Relaxed structures: AgSr on amorphous SiO2

The learned potential PET-MAD made the oxide and the electrode by melting and quenching. DFT then relaxed the atoms toward forces of 0.1 eV/Å.

A periodic stack of oxide and electrode (Ag17O68Si34Sr16), relaxed in r2SCAN:
135
Lattice="10.5 0 0 0 10.5 0 0 0 25.1025" pbc="T T T"
O 1.457 6.455 -0.002
O 6.077 8.442 0.171
O 8.07 3.931 0.36
Si 4.674 9.271 0.37
O 8.575 9.365 0.557
Si 2.588 3.261 0.692
O 6.1 2.201 0.988
Si 7.397 8.458 1.112
O 1.282 8.848 1.222
O 1.751 2.14 1.5
Si 7.473 2.901 1.5
O 8.048 6.978 1.47
O 3.164 4.327 1.763
O 8.579 1.746 1.875
O 4.469 9.596 1.951
O 6.913 8.992 2.57
Si 1.129 9.442 2.712
O 10.122 10.113 2.775
O 7.095 3.647 2.916
Si 8.286 6.745 3.043
Si 9.376 1.012 3.078
Si 1.644 1.798 3.073
O 2.049 0.232 3.198
Si 5.464 9.399 3.195
Si 3.217 4.315 3.39
O 0.101 1.992 3.618
O 9.244 5.535 3.713
O 1.577 8.229 3.706
O 6.858 6.616 3.816
O 5.788 0.297 3.922
O 2.501 2.915 3.887
O 4.728 4.23 3.917
O 2.485 5.659 3.9
O 9.179 7.871 3.892
Si 6.216 3.737 4.295
O 4.781 8.414 4.251
O 8.407 0.96 4.391
Si 1.995 7 4.676
Si 9.609 6.651 4.925
Si 6.875 0.846 4.986
O 6.255 2.353 5.135
Si 6.884 6.321 5.426
O 6.76 4.709 5.474
O 0.604 6.628 5.489
O 3.053 7.386 5.84
Si 4.549 8.273 5.912
O 8.4 6.633 6.04
O 5.741 7.089 6.235
Sr 9.978 2.377 6.278
O 6.872 0.128 6.39
Sr 4.508 0.852 7.166
Sr 2.22 8.014 8.291
Sr 8.166 9.695 8.27
Ag 0.981 0.645 8.482
Sr 7.216 4.904 9.414
Ag 9.185 2.075 9.581
Ag 6.196 1.645 9.687
Sr 1.556 3.744 9.695
Ag 10.243 6.674 9.896
Ag 3.298 1.029 10.213
Ag 4.148 6.091 10.456
Ag 4.667 3.414 11.266
Ag 8.112 7.619 11.312
Sr 5.239 9.195 11.266
Sr 0.303 10.048 11.482
Ag 9.066 5.002 12.045
Ag 0.122 2.763 12.36
Sr 7.479 1.99 12.627
Sr 1.583 6.265 12.666
Sr 5.798 5.905 13.468
Ag 8.107 9.382 13.508
Ag 2.952 9.045 13.602
Sr 2.93 1.857 13.719
Ag 8.917 6.803 14.222
Ag 9.978 0.907 14.401
Ag 5.534 9.183 14.484
Ag 0.371 8.743 14.63
Ag 2.951 4.879 15.064
Sr 10.192 4.057 15.329
Sr 3.071 7.929 16.641
Sr 8.337 9.31 16.778
O 4.031 9.652 18.277
O 4.817 7.169 18.356
Si 5.523 8.798 18.635
O 4.444 4.675 18.827
O 10.061 9.688 18.937
O 3.696 2.135 19.039
O 2.047 0.324 19.165
O 8.128 1.09 19.155
Si 3.787 0.491 19.288
O 5.646 0.539 19.288
Si 4.743 6.103 19.571
Si 4.452 3.354 19.759
Si 6.718 1.512 19.942
Si 0.881 10.092 19.944
O 6.045 2.981 19.961
Si 9.007 10.475 19.962
O 5.269 8.54 20.304
O 6.053 5.788 20.555
O 3.461 6.293 20.595
O 8.061 9.354 20.634
O 10.282 0.615 20.806
O 3.908 0.24 20.926
O 1.324 8.92 20.949
O 3.718 3.78 21.202
O 7.332 1.375 21.467
Si 4.677 9.436 21.519
Si 3.466 5.281 21.869
Si 7.416 8.938 22.089
Si 6.279 5.98 22.176
O 6.991 7.409 22.287
O 3.537 8.74 22.407
Si 1.997 9.473 22.447
O 6.035 9.764 22.383
O 2.042 5.311 22.7
O 4.774 5.688 22.79
Sr 0.834 1.804 22.865
Si 7.344 1.853 23
O 8.601 2.926 23.084
O 7.321 5.097 23.096
O 8.647 9.211 23.087
O 5.876 2.377 23.463
O 1.271 8.475 23.598
O 9.977 5.066 23.805
Si 8.496 4.337 23.907
Si 1.099 5.282 24.05
O 7.662 0.775 24.141
Si 8.925 10.234 24.326
O 10.276 0.51 24.365
O 1.523 3.854 24.732
O 4.765 0.233 24.766
Si 5.162 1.803 24.814
O 3.759 2.61 24.919
Si 1.859 8.055 25.021
O 3.466 8.297 25.071

A periodic stack of oxide and electrode (Ag17O68Si34Sr16), relaxed in r2SCAN:
135
Lattice="10.5 0 0 0 10.5 0 0 0 24.8436" pbc="T T T"
O 3.492 0.367 0.085
O 1.394 6.038 0.215
O 2.746 3.731 0.456
O 5.155 8.908 0.767
O 10.079 7.893 0.98
Si 6.544 8.121 0.951
O 7.767 9.144 1.205
Si 4.143 10.036 1.286
Si 0.5 6.644 1.433
O 9.976 10.441 1.686
Si 9.245 9.002 1.838
O 1.634 1.603 1.87
Si 2.497 3.002 1.9
O 10.038 5.432 1.938
O 2.934 9.254 2.019
O 4.988 0.529 2.23
O 9.866 2.734 2.167
O 6.36 7.114 2.212
Si 0.093 1.273 2.36
O 1.394 7.208 2.684
O 3.851 2.804 2.77
O 1.613 4.059 2.767
Si 10.474 4.118 2.772
Si 2.665 8.112 3.121
O 3.878 7.006 3.195
Si 4.697 1.548 3.444
O 9.06 8.454 3.357
Si 5.455 7.342 3.539
O 10.454 0.932 3.933
O 6.065 2.162 4.041
O 10.158 4.304 4.317
O 5.551 8.791 4.274
O 3.757 0.801 4.517
O 2.505 8.871 4.54
O 7.58 4.324 4.642
O 5.865 6.494 4.861
Si 9.003 8.16 4.952
Sr 3.551 4.932 5.241
Si 8.976 4.92 5.223
O 9.223 6.549 5.222
Si 6.579 3.158 5.251
Si 0.02 0.358 5.43
Si 2.979 10.188 5.428
O 10.02 9.295 5.58
Si 6.003 8.032 5.809
O 7.64 8.487 5.764
O 1.571 0.453 5.852
O 5.318 3.721 6.036
O 7.458 2.345 6.368
O 9.718 1.287 6.474
O 9.23 4.225 6.681
O 3.618 9.905 6.836
Si 8.897 2.581 7.248
Sr 3.896 7.946 8.201
Sr 2.219 1.059 8.278
Sr 8.504 9.755 8.252
Ag 2.758 4.522 8.431
Sr 5.93 3.19 8.467
Sr 10.172 5.419 8.743
Ag 0.817 8.545 9.436
Ag 9.113 2.412 9.677
Ag 5.75 10.094 10.011
Ag 2.203 6.427 10.519
Ag 4.331 4.763 10.722
Ag 0.102 0.312 10.821
Ag 4.498 1.855 10.94
Sr 6.377 7.093 11.602
Sr 1.546 3.246 11.709
Ag 8.681 4.202 11.813
Sr 3.026 9.583 11.83
Sr 7.859 0.576 12.347
Sr 10.333 7.378 12.472
Ag 3.43 6.199 13.086
Sr 5.695 3.59 13.367
Ag 0.526 0.418 13.631
Ag 5.196 9.422 14.086
Ag 8.034 5.684 14.209
Ag 7.663 8.372 14.324
Ag 2.602 8.457 14.773
Ag 2.964 4.082 14.9
Sr 9.946 3.266 14.979
Ag 1.184 6.115 15.124
Sr 3.263 1.002 15.573
Sr 5.111 6.606 15.973
Sr 10.167 8.94 16.092
O 10.449 3.17 17.418
O 2.29 2.076 18.198
O 5.867 5.734 18.412
O 4.716 0.957 18.454
Si 0.684 2.111 18.494
O 0.124 0.577 18.613
O 8.395 4.301 18.637
Si 10.018 4.206 18.693
O 10.342 8.384 18.701
Si 3.703 2.184 18.989
O 4.367 3.635 18.978
O 0.087 5.696 19.072
Si 7.351 5.431 19.163
O 8.211 6.798 19.306
Si 9.817 7.044 19.541
Si 0.022 9.783 19.6
O 0.249 3.126 19.721
Si 5.069 4.91 19.67
Si 4.692 0.307 19.987
O 3.964 9.365 20.137
O 6.527 4.753 20.435
O 3.634 1.508 20.484
O 1.347 9.643 20.511
O 9.141 9.795 20.473
O 3.977 5.564 20.641
O 6.069 0.386 20.831
O 9.995 7.468 21.123
Si 2.724 9.113 21.186
O 2.633 7.554 21.595
Si 9.035 8.683 21.694
O 7.619 7.943 21.934
O 10.265 1.653 21.968
Si 3.685 6.388 22.013
Si 6.208 0.494 22.463
O 5.088 7.076 22.454
O 3.066 9.936 22.523
O 7.681 1.076 22.859
Si 9.286 0.782 23.005
O 4.921 1.34 22.997
Si 6.354 7.943 22.952
O 9.46 9.637 22.96
O 3.049 5.401 23.147
O 5.997 9.516 23.087
O 2.21 1.789 23.184
Si 0.671 2.275 23.227
Si 3.432 0.758 23.376
O 0.825 3.878 23.519
Si 2.012 4.767 24.242
O 10.118 1.486 24.272
O 6.798 7.35 24.395

A periodic stack of oxide and electrode (Ag17O68Si34Sr16), relaxed in r2SCAN:
135
Lattice="10.5 0 0 0 10.5 0 0 0 25.1395" pbc="T T T"
O 1.171 2.474 0.049
Si 3.17 5.872 0.194
Si 1.707 9.966 0.413
O 1.625 5.988 0.718
Si 0.479 7.151 0.746
O 1.253 8.539 0.963
O 4.107 5.018 1.216
Si 4.294 3.387 1.27
O 6.33 8.952 1.347
O 1.819 0.502 1.635
Si 1.56 2.112 1.61
O 9.815 7.074 1.855
O 2.959 2.824 1.973
O 5.614 2.822 2.005
O 0.311 2.532 2.51
O 7.175 0.665 2.62
Si 6.792 9.567 2.775
Si 6.455 2.052 3.179
Si 9.27 7.506 3.33
O 8.084 8.665 3.274
O 5.511 9.488 3.791
O 7.332 3.147 3.976
O 8.784 6.136 4.045
Si 0.217 2.528 4.156
O 0.007 8.097 4.194
O 5.463 1.49 4.323
O 1.705 1.953 4.518
O 0.102 4.131 4.542
O 9.608 1.626 4.806
O 4.478 5.87 4.859
Si 5.115 0.063 4.986
Si 9.562 5.21 5.16
O 3.712 3.247 5.408
O 3.598 0.411 5.514
O 2.229 7.276 5.53
Si 2.816 1.903 5.67
Si 7.443 3.083 5.683
Si 0.648 7.7 5.671
Si 4.566 4.532 5.836
O 8.49 4.394 6.048
Si 3.686 6.78 5.998
O 10.413 6.273 6.071
O 6.046 10.079 6.231
Sr 8.847 10.452 6.197
O 6.04 4.074 6.261
O 4.467 8.05 6.59
O 0.432 8.963 6.608
O 3.679 5.403 7.014
O 2.225 1.942 7.151
Si 5.587 9.006 7.519
Sr 2.163 10.098 7.914
Sr 1.876 4.071 8.322
Sr 7.411 3.942 8.56
Ag 7.598 7.974 8.586
Ag 9.891 6.316 9.076
Ag 8.169 0.503 9.234
Ag 5.331 0.426 9.314
Ag 0.033 1.653 10.122
Ag 1.819 6.781 10.41
Sr 4.903 7.905 10.522
Ag 7.66 6.247 10.74
Sr 9.938 8.879 10.989
Sr 3.3 1.865 11.68
Sr 10.154 4.591 11.887
Ag 5.94 4.317 11.96
Sr 7.3 1.427 12.073
Ag 3.316 5.258 12.194
Ag 5.586 9.6 13.465
Ag 8.484 9.386 13.745
Ag 10.126 7.154 13.806
Sr 6.785 6.656 13.876
Sr 2.683 8.021 13.953
Ag 1.5 4.969 14.356
Ag 7.547 3.493 14.485
Ag 3.598 0.653 14.567
Sr 0.218 1.367 14.713
Sr 4.305 3.774 15.206
Sr 7.133 0.334 16.226
Sr 9.599 5.201 16.359
O 9.479 1.133 16.755
Ag 6.511 6.342 17.026
Ag 6.842 3.611 17.2
Si 9.852 1.538 18.233
O 10.411 3.15 18.291
O 0.526 0.535 18.822
O 0.679 8.217 18.947
O 1.029 5.503 18.986
Si 7.039 2.133 19.127
O 6.107 0.721 19.272
O 8.592 1.526 19.266
Si 0.328 4.102 19.517
Si 0.54 9.685 19.706
Si 1.227 6.934 19.788
Sr 6.99 5.295 19.944
O 2.754 7.301 20.233
O 4.442 9.383 20.413
O 9.599 9.612 20.407
O 1.296 3.275 20.509
O 9.556 4.638 20.477
Si 5.713 10.365 20.595
O 6.854 2.86 20.708
O 1.81 9.699 20.74
Si 3.091 8.719 21.006
O 6.992 9.438 21.027
O 0.373 6.756 21.179
Si 8.508 9.687 21.56
O 5.35 0.979 21.747
Si 10.066 5.502 21.811
Si 6.064 2.409 22.066
Si 1.263 3.164 22.129
O 8.532 0.601 22.325
O 5.115 3.689 22.418
O 8.759 5.999 22.64
O 3.278 8.395 22.58
O 8.926 8.561 22.62
O 0.423 1.916 22.674
O 2.742 2.924 22.661
O 0.544 4.54 22.656
O 6.91 2.222 23.432
Si 3.885 3.676 23.494
Si 8.861 7.335 23.63
Si 8.003 1.092 23.777
O 3.306 5.129 23.883
O 5.449 8.931 23.944
Si 3.877 8.622 24.068
Si 0.232 1.557 24.243
O 10.234 7.131 24.437
O 0.598 10.498 24.484
O 9.181 1.802 24.605
O 7.603 7.6 24.605
O 7.511 10.315 24.618
O 4.332 2.905 24.841
O 3.124 9.856 24.778
Si 6.725 8.945 24.93
O 3.732 7.348 25.045

A periodic stack of oxide and electrode (Ag17O68Si34Sr16), relaxed in r2SCAN:
135
Lattice="10.5 0 0 0 10.5 0 0 0 24.1228" pbc="T T T"
Si 1.42 2.523 0.082
Si 7.261 4.146 0.236
O 3.387 8.964 0.215
O 5.956 5.103 0.303
O 10.493 3.02 0.683
Si 4.511 5.593 0.837
O 8.559 4.878 0.87
O 6.988 2.811 1.121
O 8.267 9.393 1.115
O 2.478 2.421 1.283
O 0.568 5.499 1.362
Si 9.951 4.328 1.458
O 4.517 7.011 1.645
Si 3.448 8.243 1.677
O 3.946 4.506 1.901
O 1.992 7.625 2.05
O 9.838 7.624 2.315
O 4.823 2.03 2.378
Si 3.526 3.006 2.356
Si 0.692 6.759 2.37
Si 9.095 9.056 2.454
Si 6.382 2.445 2.574
O 3.853 9.33 2.789
O 10.204 10.158 2.846
O 9.747 4.019 3.05
O 7.282 1.305 3.309
O 6.359 3.738 3.585
O 7.987 9.038 3.644
O 2.884 3.185 3.842
O 0.802 6.025 3.854
O 7.214 6.504 3.868
O 1.176 1.264 4.271
Si 0.132 0.041 4.384
Si 10.346 4.763 4.356
Si 7.053 8.032 4.45
Si 4.118 9.23 4.396
O 5.544 8.475 4.585
Si 7.819 1.181 4.867
O 4.205 0.208 5.036
Si 1.894 2.516 5.007
O 3.013 8.244 5.046
O 9.268 0.571 5.093
Si 6.48 3.509 5.199
O 0.795 3.788 5.207
O 0.609 9.238 5.178
O 9.185 5.326 5.319
Sr 3.003 5.782 5.275
Si 7.727 5.981 5.349
O 7.87 2.71 5.447
O 6.706 0.398 5.747
O 5.26 2.595 5.704
O 6.581 4.968 5.913
O 7.699 7.541 5.939
Si 5.179 0.983 6.105
Si 1.807 8.699 6.34
O 2.471 2.333 6.445
O 4.901 0.799 7.64
Ag 1.763 6.765 7.961
Sr 9.213 8.426 7.974
Sr 1.099 3.372 8.175
Sr 3.057 10.226 8.744
Sr 5.003 5.819 9.111
Sr 6.51 1.551 9.289
Ag 8.095 4.464 9.456
Ag 10.41 0.695 9.58
Ag 10.42 5.943 9.83
Ag 6.158 8.657 9.752
Ag 8.227 10.017 10.845
Ag 2.015 1.65 11.327
Ag 6.196 3.786 11.565
Sr 7.937 6.615 11.712
Sr 2.216 5.258 11.861
Sr 0.571 9.05 11.902
Sr 9.537 2.679 12.066
Sr 4.832 9.094 12.693
Ag 6.808 1.304 12.78
Ag 5.099 5.829 13.079
Ag 7.987 9.401 13.501
Sr 4.121 2.466 13.991
Ag 1.344 0.823 14.113
Ag 0.277 6.455 14.213
Ag 1.089 3.732 14.535
Ag 2.252 8.544 14.679
Ag 10.082 9.118 15.212
Sr 7.347 6.846 15.593
Ag 4.726 9.262 15.861
Sr 7.43 0.832 15.992
Sr 3.517 5.953 16.096
O 5.967 5.272 16.746
Si 3.592 3.053 17.32
Sr 1.972 10.257 17.281
O 7.607 3.413 17.919
O 2.441 4.383 17.951
Si 6.202 4.384 18.037
O 2.334 2.027 18.158
O 4.923 3.414 18.349
O 10.333 3.438 18.305
Si 1.444 3.324 18.678
O 8.964 1.294 18.828
Si 8.869 2.952 18.839
O 10.498 9.493 18.958
O 8.483 7.25 19.079
O 6.487 5.431 19.297
Si 9.536 8.314 19.721
Si 9.665 0.211 19.805
Si 7.34 6.544 20.067
O 1.413 3.218 20.302
O 8.518 3.356 20.357
O 8.671 9.562 20.419
O 6.521 7.795 20.713
O 10.392 7.5 20.832
O 0.014 0.9 21.011
O 8.104 5.808 21.293
O 2.176 5.371 21.371
Si 1.253 4.075 21.639
Si 8.626 4.321 21.644
O 4.79 9.633 21.893
O 10.201 4.388 22.01
O 3.101 7.686 21.984
Si 6.149 8.675 22.011
Si 0.156 7.895 22.39
O 0.916 9.328 22.359
Si 0.303 0.306 22.517
Si 2.484 6.341 22.605
O 7.691 3.753 22.843
O 7.222 9.588 22.752
Si 4.052 8.584 22.915
O 1.895 3.485 23.003
O 1.034 6.806 23.179
O 5.443 7.715 23.153
O 9.285 8.081 23.216
O 9.412 0.253 23.323
O 1.316 1.107 23.451
Si 8.527 9.449 23.653
O 3.436 5.738 23.753

A periodic stack of oxide and electrode (Ag17O68Si34Sr16), relaxed in r2SCAN:
135
Lattice="10.5 0 0 0 10.5 0 0 0 24.4689" pbc="T T T"
Si 0.961 5.974 0.334
O 6.114 4.353 0.435
O 1.587 1.688 0.57
Si 0.657 3.039 0.684
O 7.64 9.777 0.713
O 4.893 7.936 0.899
O 1.202 4.516 1.013
O 1.143 9.616 1.05
O 0.488 7.06 1.45
O 10.025 2.813 1.84
Si 5.959 5.079 1.858
O 4.425 5.63 1.987
O 7.132 6.235 2.08
Si 1.232 8.357 2.076
Si 4.206 7.233 2.173
Si 7.797 10.265 2.215
O 6.815 1.08 2.365
O 2.731 7.838 2.394
O 9.342 0.121 2.553
O 6.449 4.301 3.241
Si 9.845 3.471 3.309
O 9.12 4.896 3.289
O 7.341 9.084 3.284
O 4.997 10.083 3.444
Si 7.62 5.505 3.504
O 0.534 8.884 3.474
Si 5.756 1.018 3.584
O 5.043 7.521 3.55
Si 10.391 10.353 3.757
O 1.099 0.949 3.956
O 4.565 2.032 3.982
O 0.837 3.567 3.999
Si 5.873 8.834 3.985
O 8.999 2.446 4.258
O 6.72 0.946 4.905
Si 1.285 2.294 4.887
O 7.46 6.314 4.857
O 9.503 0.01 5.162
Si 9.255 1.6 5.628
Si 4.135 1.808 5.57
O 2.683 2.513 5.649
O 5.997 8.775 5.611
O 4.078 0.251 6.048
O 0.222 2.134 6.148
Sr 5.369 6.09 6.272
Sr 8.577 8.035 6.279
Si 6.612 1.462 6.449
O 5.353 2.522 6.443
O 8.134 1.951 6.734
Si 5.055 9.541 6.923
O 6.295 0.182 7.38
Sr 2.083 9.404 8.039
Ag 2.583 6.151 8.316
Sr 1.095 3.267 8.397
Ag 10.263 6.293 8.794
Ag 4.856 7.916 8.917
Ag 9.643 8.996 9.142
Ag 7.474 6.936 9.225
Sr 6.857 0.01 9.848
Ag 3.201 1.611 10.081
Sr 4.744 4.611 10.216
Ag 3.619 9.554 10.907
Sr 8.766 4.365 11.254
Sr 0.406 0.461 11.474
Sr 1.497 6.914 11.462
Ag 8.699 8.195 11.623
Ag 1.929 3.329 11.868
Sr 5.654 8.053 12.857
Ag 7.989 0.181 12.992
Sr 4.883 1.634 13.109
Ag 6.187 4.999 13.44
Ag 2.643 9.645 13.488
Ag 3.382 4.886 13.695
Ag 0.467 4.715 13.811
Ag 8.69 6.412 13.777
Sr 1.535 1.827 15.212
Sr 8.08 3.229 15.332
Ag 6.782 10.494 15.422
Sr 1.6 7.321 15.516
Ag 4.294 9.248 15.628
Sr 6.793 6.96 16.558
Si 0.263 4.175 17.2
O 7.353 4.631 17.191
O 1.156 5.709 17.521
O 1.339 2.835 17.678
Sr 4.995 0.67 17.915
O 9.649 4.079 18.487
Si 8.119 4.667 18.58
O 2.387 0.463 18.786
O 2.175 8.011 18.805
Si 1.66 6.412 18.926
O 10.419 1.076 19.045
Si 1.391 1.841 18.978
O 8.298 6.275 18.955
O 9.403 8.571 19.061
O 2.804 5.394 19.484
Si 2.132 9.486 19.592
Si 9.846 10.095 19.576
O 7.23 3.99 19.79
Si 9.378 7.115 19.835
O 0.36 6.459 19.878
O 2.049 2.833 20.165
O 8.414 10.493 20.215
O 4.593 3.57 20.349
O 0.701 9.627 20.383
Si 3.046 4.125 20.484
Si 6.154 3.348 20.806
O 3.186 9.624 20.829
O 6.491 1.723 20.87
Si 7.82 0.914 21.377
O 8.934 6.989 21.394
O 9 1.952 21.811
O 2.819 4.854 21.953
O 2.274 7.607 22.096
O 6.302 3.936 22.299
Si 2.732 9.175 22.331
Si 2.999 6.274 22.731
O 7.569 10.469 22.666
O 4.57 6.627 22.963
Si 9.07 6.689 22.98
O 1.679 10.197 23.053
O 6.494 8.257 23.332
O 4.032 9.195 23.285
Si 9.326 2.136 23.38
O 7.98 5.57 23.447
O 10.47 6.07 23.53
O 8.982 8.197 23.613
O 0.019 3.182 23.661
Si 7.138 4.197 23.655
Si 7.726 9.219 23.687
Si 4.993 7.984 23.757
O 9.919 0.721 24.019
O 8.004 2.851 24.008
O 2.444 6.278 24.252
Si 0.975 0.285 24.401

A periodic stack of oxide and electrode (Ag17O68Si34Sr16), relaxed in r2SCAN:
135
Lattice="10.5 0 0 0 10.5 0 0 0 23.332" pbc="T T T"
O 9.356 3.097 0.264
Si 6.999 4.875 0.392
Si 4.14 5.969 0.463
O 5.888 9.572 0.508
O 8.494 9.605 0.542
O 3.339 4.564 0.614
O 5.698 5.76 0.626
Si 4.575 10.477 0.867
O 1.297 2.935 1.103
Si 0.542 7.115 1.141
O 1.024 5.576 1.181
O 3.391 9.459 1.302
O 10.217 0.853 1.42
Si 10.281 2.452 1.427
O 9.446 7.12 1.351
Si 2.003 4.334 1.503
O 7.863 5.024 1.746
O 3.707 6.872 1.718
Si 9.061 10.287 1.935
O 4.662 1.06 2.075
O 1.433 7.949 2.263
Si 3.061 8.219 2.273
O 7.782 0.72 2.41
Si 8.52 6.34 2.443
O 9.715 3.079 2.808
O 2.299 4.217 3.087
O 9.616 9.398 3.094
O 7.389 7.206 3.189
O 6.302 2.748 3.309
Si 4.974 1.763 3.501
O 9.641 5.914 3.544
Si 7.318 1.487 3.729
O 3.56 8.529 3.781
O 3.65 2.314 4.239
O 5.962 0.729 4.424
Si 9.866 2.741 4.387
Si 2.302 3.265 4.406
O 0.945 2.316 4.526
O 8.607 1.717 4.699
Sr 0.547 8.63 4.736
Si 7.077 7.602 4.804
O 5.483 6.912 5.001
Si 9.492 5.607 5.128
Si 4.073 7.762 5.189
O 9.519 4.001 5.34
O 2.776 6.794 5.418
O 8.052 6.241 5.573
O 2.285 4.24 5.678
O 0.338 6.239 5.767
Si 1.904 5.731 6.397
O 4.196 8.802 6.386
Sr 5.924 10.363 6.856
Sr 6.468 5.182 7.211
Ag 0.602 10.135 7.667
Ag 4.613 2.649 8.639
Sr 3.007 8.193 8.581
Sr 1.514 4.155 9.149
Ag 10.066 7.927 9.127
Ag 2.482 0.957 9.281
Ag 4.649 5.29 9.776
Ag 8.935 5.471 9.906
Ag 4.978 0.131 10.031
Sr 7.046 2.887 10.478
Sr 7.04 8.065 10.598
Sr 10.238 0.43 10.656
Ag 2.755 9.471 11.725
Ag 10.131 3.685 11.807
Sr 0.194 7.133 12.323
Ag 6.279 0.586 12.453
Sr 2.911 2.173 12.466
Ag 7.696 5.045 12.647
Sr 4.325 6.248 12.765
Ag 8.614 9.762 13.151
Ag 5.769 3.098 13.645
Ag 0.804 10.264 13.683
Ag 7.427 7.459 13.979
Sr 8.992 2.191 14.467
Ag 2.446 8.273 14.544
Ag 9.326 5.579 14.869
Sr 5.821 10.095 15.38
Sr 1.757 5.405 15.891
Sr 6.399 5.244 16.049
Sr 9.491 8.86 16.156
O 7.83 0.541 16.634
O 9.866 1.641 17.668
Si 6.79 8.34 17.827
Si 8.264 1.279 17.972
O 2.197 1.678 17.95
O 6.414 6.716 18.141
O 4.888 2.158 18.261
O 7.433 2.669 18.286
Si 0.68 1.791 18.58
O 1.777 5.607 18.558
O 8.263 8.468 18.827
Si 3.457 1.926 18.977
Si 6.064 2.919 19.116
O 5.77 4.516 19.104
O 6.048 9.276 19.076
O 0.579 3.286 19.257
O 8.117 0.49 19.411
Si 6.52 5.898 19.532
O 0.65 0.589 19.642
Si 1.798 4.279 19.622
O 3.115 3.362 19.676
O 3.554 7.144 19.79
Si 7.487 9.537 19.83
O 8.029 5.491 19.94
Si 2.054 6.611 19.891
O 3.646 0.794 20.099
O 1.123 7.836 20.334
O 5.929 2.415 20.658
O 5.88 6.775 20.741
O 1.885 5.305 20.886
Si 4.461 7.479 21.099
Si 0.614 0.402 21.238
O 8.314 2.738 21.251
Si 8.837 5.679 21.331
O 9.394 7.167 21.381
O 4.345 9.066 21.363
O 7.347 9.323 21.441
O 10.015 4.564 21.506
O 10.123 9.663 21.536
Si 3.58 10.485 21.494
Si 0.138 8.124 21.619
O 0.267 1.878 21.807
O 2.006 10.346 21.813
Si 6.899 2.41 21.964
Si 9.682 3.061 22.02
O 3.85 6.735 22.399
O 7.824 5.56 22.543
O 7.045 1.022 22.706
O 4.186 0.734 22.802
O 0.861 7.783 23.023
Si 7.219 9.947 22.955
O 6.501 3.446 23.14

A periodic stack of oxide and electrode (Ag17O68Si34Sr16), relaxed in r2SCAN:
135
Lattice="10.5 0 0 0 10.5 0 0 0 24.8671" pbc="T T T"
O 7.266 7.228 0.124
O 5.678 5.083 0.358
Si 3.811 8.165 0.459
Si 5.417 3.53 0.731
O 9.571 3.65 0.844
O 6.904 2.884 0.903
Si 0.491 4.463 0.967
Si 6.224 6.437 1.062
O 1.773 3.513 1.25
O 4.962 7.404 1.314
O 7.65 9.589 1.269
O 3.144 9.232 1.465
Si 8.354 2.913 1.646
O 8.811 1.393 1.919
O 2.816 1.273 2.003
O 4.414 3.43 2.016
Si 2.889 2.865 2.225
O 0.309 5.458 2.239
O 7.023 6.035 2.421
Si 8.327 10.443 2.449
Si 2.934 10.297 2.643
O 9.583 9.612 2.993
O 8.09 3.672 3.067
O 1.611 9.906 3.47
O 7.263 0.147 3.644
Si 7.657 5.137 3.601
O 2.504 3.234 3.747
Si 0.102 5.992 3.739
O 4.157 10.323 3.712
O 0.48 7.545 3.796
Si 0.29 9.136 3.933
O 9.035 5.784 4.199
O 5.012 7.18 4.352
O 6.488 4.969 4.743
O 1.109 5.224 4.77
Si 2.345 4.181 5.031
Si 5.151 5.772 5.195
Si 7.073 10.484 5.238
Si 4.205 0.121 5.307
O 3.793 4.922 5.281
O 10.471 9.443 5.486
O 5.688 0.758 5.638
O 6.794 8.889 5.584
Si 5.385 8.09 5.677
O 2.969 1.007 5.771
O 8.396 0.519 5.993
O 4.225 9.146 6.059
O 1.885 3.333 6.323
Si 9.879 0.031 6.551
O 0.356 1.361 6.55
O 5.458 6.681 6.607
Si 2.019 1.738 6.977
Sr 9.842 3.63 7.377
O 9.782 9.867 7.984
Sr 10.31 7.609 8.518
Sr 6.076 6.079 9.078
Sr 4.129 1.241 9.356
Ag 7.247 2.899 9.575
Sr 10.07 0.558 10.084
Ag 1.302 3.232 10.092
Ag 2.327 8.829 10.168
Ag 7.879 8.418 10.987
Ag 4.995 8.759 11.005
Sr 9.1 4.615 11.488
Ag 5.534 3.972 11.642
Sr 2.601 5.734 11.705
Ag 0.055 7.79 11.674
Ag 3.224 2.356 12.014
Sr 6.614 1.027 12.677
Ag 0.599 2.125 12.896
Sr 2.52 9.806 13.145
Ag 9.649 10 13.08
Sr 6.207 6.989 13.443
Ag 6.727 3.919 14.359
Ag 9.506 3.754 14.544
Ag 3.196 7.052 14.76
Ag 7.756 9.448 14.962
Sr 3.511 3.32 15.054
Sr 10.307 6.883 15.093
Ag 4.95 9.535 15.335
Sr 10.113 1.013 15.829
Ag 6.564 1.364 15.843
Ag 5.227 5.811 16.189
Sr 7.579 4.101 17.436
O 8.895 6.268 17.492
Sr 7.267 8.186 17.807
Si 0.281 9.04 17.758
O 0.675 7.383 18.03
Sr 3.236 7.602 18.087
O 1.004 2.021 18.203
O 0.427 4.736 18.371
O 1.743 9.884 18.365
Si 10.135 6.183 18.511
Si 0.429 3.302 19.101
O 9.727 9.144 19.1
Si 1.678 0.81 19.155
O 9.366 2.898 19.325
O 2.992 1.546 19.78
O 6.906 2.821 19.912
O 9.524 6.229 20.027
O 2.503 6.561 20.019
O 8.489 0.523 20.326
Si 8.355 2.111 20.324
O 7.194 7.504 20.323
O 0.611 0.531 20.361
Si 5.462 7.788 20.424
Si 9.809 10.065 20.427
O 1.232 3.29 20.507
O 3.66 4.204 20.514
Si 2.8 2.871 20.772
Si 8.235 6.456 20.996
Si 3.383 5.772 21.052
O 7.376 5.111 21.244
O 4.871 6.445 21.232
Si 6.957 3.592 21.414
O 5.385 8.983 21.575
O 8.303 2.724 21.84
O 9.853 9.253 21.791
O 3.179 2.356 22.263
O 5.68 3.281 22.292
O 8.819 6.938 22.416
O 2.698 5.631 22.567
O 5.152 0.723 22.884
Si 9.877 8.069 22.889
Si 4.634 2.232 22.967
O 0.857 7.482 23.04
Si 5.458 9.641 23.021
O 6.955 9.489 23.623
Si 1.805 6.345 23.705
O 4.417 8.957 24.059
O 9.347 8.659 24.304
O 4.569 2.721 24.495
O 0.826 5.292 24.49
O 2.732 7.076 24.823
Si 7.798 8.744 24.77
